Relaxed structures: Pca21 ZrO2(210) on Cmc21 Zn2PN3(100)

1 cell of ZrO2(210) on 2 of Zn2PN3(100), with [001] along [001]; the film is strained by −3.2% and −4.8% in the plane and +3.3% along its normal. The learned potential PET-MAD placed the film on the substrate, for up to three pairs of terminations. DFT then relaxed up to 6 Å on each side of the interface, with the rest of the substrate held and the rest of the film rigid, and the same atoms of each slab alone.

The strained slab of Pca21 ZrO2(210) alone (64 O and 32 Zr atoms), relaxed in r2SCAN+rVV10:
96
Lattice="4.9199 0 0 0 10.8756 0 0 0 33.6" pbc="T T F"
O 4.792 3.948 7.299
O 4.455 9.267 7.385
Zr 3.727 2.466 7.961
O 0.039 0.947 8.23
Zr 0.748 7.951 8.154
O 2.468 0.781 8.371
O 4.455 6.426 8.373
O 2.037 6.309 8.498
O 2.075 3.209 8.831
Zr 0.793 4.785 8.903
Zr 3.743 10.261 8.986
O 2.128 8.941 9.224
O 4.501 2.876 9.848
Zr 1.263 1.5 9.877
O 4.623 8.476 9.961
Zr 3.343 6.767 10.112
O 4.716 5.27 10.648
O 4.86 0.092 10.737
O 2.243 5.072 10.816
O 2.452 10.849 10.901
O 1.781 7.453 11.271
Zr 1.167 9.32 11.305
O 1.84 2.551 11.573
Zr 3.569 3.705 11.589
O 4.152 6.929 12.349
Zr 1.085 5.879 12.391
Zr 3.58 0.223 12.65
O 4.27 2.076 12.719
O 4.835 9.48 12.982
O 2.351 9.366 13.134
O 4.813 4.403 13.228
O 2.38 4.32 13.342
O 1.742 0.816 13.573
Zr 1.122 2.697 13.701
O 1.705 6.933 13.989
Zr 3.606 7.936 13.975
O 4.166 0.24 14.786
Zr 1.146 10.114 14.8
Zr 3.583 4.476 15.074
O 4.2 6.358 15.2
O 4.841 2.852 15.434
O 2.351 2.769 15.549
O 4.813 8.681 15.643
O 2.38 8.598 15.757
O 1.742 5.094 15.988
Zr 1.122 6.976 16.116
O 1.705 0.336 16.404
Zr 3.606 1.339 16.39
Zr 1.146 3.517 17.215
O 4.166 4.519 17.201
Zr 3.583 8.755 17.49
O 4.2 10.637 17.616
O 4.841 7.131 17.849
O 2.351 7.048 17.964
O 4.813 2.084 18.058
O 2.38 2.001 18.172
O 1.742 9.373 18.403
Zr 1.122 0.379 18.531
O 1.705 4.614 18.819
Zr 3.606 5.618 18.805
Zr 1.146 7.795 19.631
O 4.166 8.798 19.616
Zr 3.583 2.158 19.905
O 4.2 4.04 20.03
O 4.841 0.534 20.264
O 2.351 0.451 20.379
O 4.813 6.363 20.473
O 2.38 6.28 20.587
O 1.806 2.78 20.882
Zr 1.129 4.641 20.942
Zr 3.543 9.854 21.207
O 1.694 8.81 21.26
Zr 1.107 1.152 22.007
O 4.299 2.303 22.026
Zr 3.631 6.416 22.283
O 4.242 8.284 22.332
O 4.915 4.883 22.691
O 2.399 4.771 22.844
O 4.7 10.659 22.79
O 2.252 10.475 22.96
Zr 0.892 8.973 23.479
O 2.151 7.252 23.628
O 2.049 1.984 23.74
Zr 3.726 3.36 23.713
O 4.574 6.77 24.369
Zr 1.278 5.467 24.597
Zr 3.271 0.06 24.693
O 4.534 1.652 24.767
O 4.505 9.409 25.108
O 0.009 4.071 25.229
O 2.005 9.309 25.219
O 2.495 3.92 25.354
Zr 3.202 7.768 25.424
Zr 1.276 2.385 25.611
O 1.976 6.475 26.218
O 2.336 0.913 26.306
